Crystal record: Rb3K2CuAsP (R-3m)

This crystal was built from Rb3K2CuP2 (R-3m; itself a constructed crystal) by replacing 50% of the P by As in an ordered pattern, then rearranging the As and P atoms into a pattern of space group R-3m.

We optimised the atoms and lattice with plane-wave HSE06 in our DFT code, keeping the symmetry. For comparison we relaxed it with r2SCAN (our DFT code).

Computing times, on virtual CPUs of a shared Intel Xeon server
Method | k-points | One run
HSE06 (our DFT code) | 5×5×5 | 2.2 min on 12 CPUs
HSE06 (VASP) | 3×3×3 | not given
r2SCAN (our DFT code) | 5×5×5 | 2.5 min on 2 CPUs
r2SCAN+D4+SOC (our DFT code) | 5×5×5 | 3.9 min on 4 CPUs
DD-r2SCANH (our DFT code) | 3×3×3 | 2.9 min on 4 CPUs
One run is the wall time to compute the 16-atom cell from scratch, at fixed geometry with those k-points, plus any analysis of its bands, orbitals and charges, which differs between methods. One run of DD-r2SCANH (our DFT code) leaves out the run for its permittivity. Semilocal runs correct the energies, forces and stresses of HSE06 (VASP) for a coarse k-mesh, and a single run's time leaves them out.

The formation energy's elemental references include orthorhombic P.

Band gap (eV): HSE06 gives 1.43, r2SCAN gives 1.25
Formation energy (eV/atom): HSE06 gives −0.328, r2SCAN gives −0.412
Volume per atom (Å³): HSE06 gives 32.39, r2SCAN gives 31.76
Harmonic-mean electron mass (m_e): r2SCAN gives 0.241

In HSE06 the gap is direct in this ordered cell; the valence edge is mainly As p, P p and Cu d; the conduction edge is mainly Cu d, Rb s and As s. Local-orbital LDA in the program CP2K disagrees on the band gap, giving 0.54 eV. The hybrid DD-r2SCANH in our DFT code disagrees on the band gap, giving 2.03 eV.

At 0 K, PBEsol in our DFT code finds a vibration that is very soft or unstable.

The crystal is trigonal (R-3m). Its primitive cell in fractional coordinates:
a, b, c = 5.815, 5.815, 18.013 Å; α, β, γ = 80.71°, 80.71°, 60°
As 0.7924 0.7924 0.6227
As 0.2076 0.2076 0.3773
P 0.2941 0.2941 0.1176
P 0.7059 0.7059 0.8824
K 0.3575 0.3575 0.9274
K 0.858 0.858 0.4259
K 0.142 0.142 0.5741
K 0.6425 0.6425 0.0726
Cu 0.7479 0.7479 0.7564
Cu 0.2521 0.2521 0.2436
Rb 0 0 0
Rb 0.5 0.5 0.5
Rb 0.4311 0.4311 0.7068
Rb 0.9321 0.9321 0.2037
Rb 0.0679 0.0679 0.7963
Rb 0.5689 0.5689 0.2932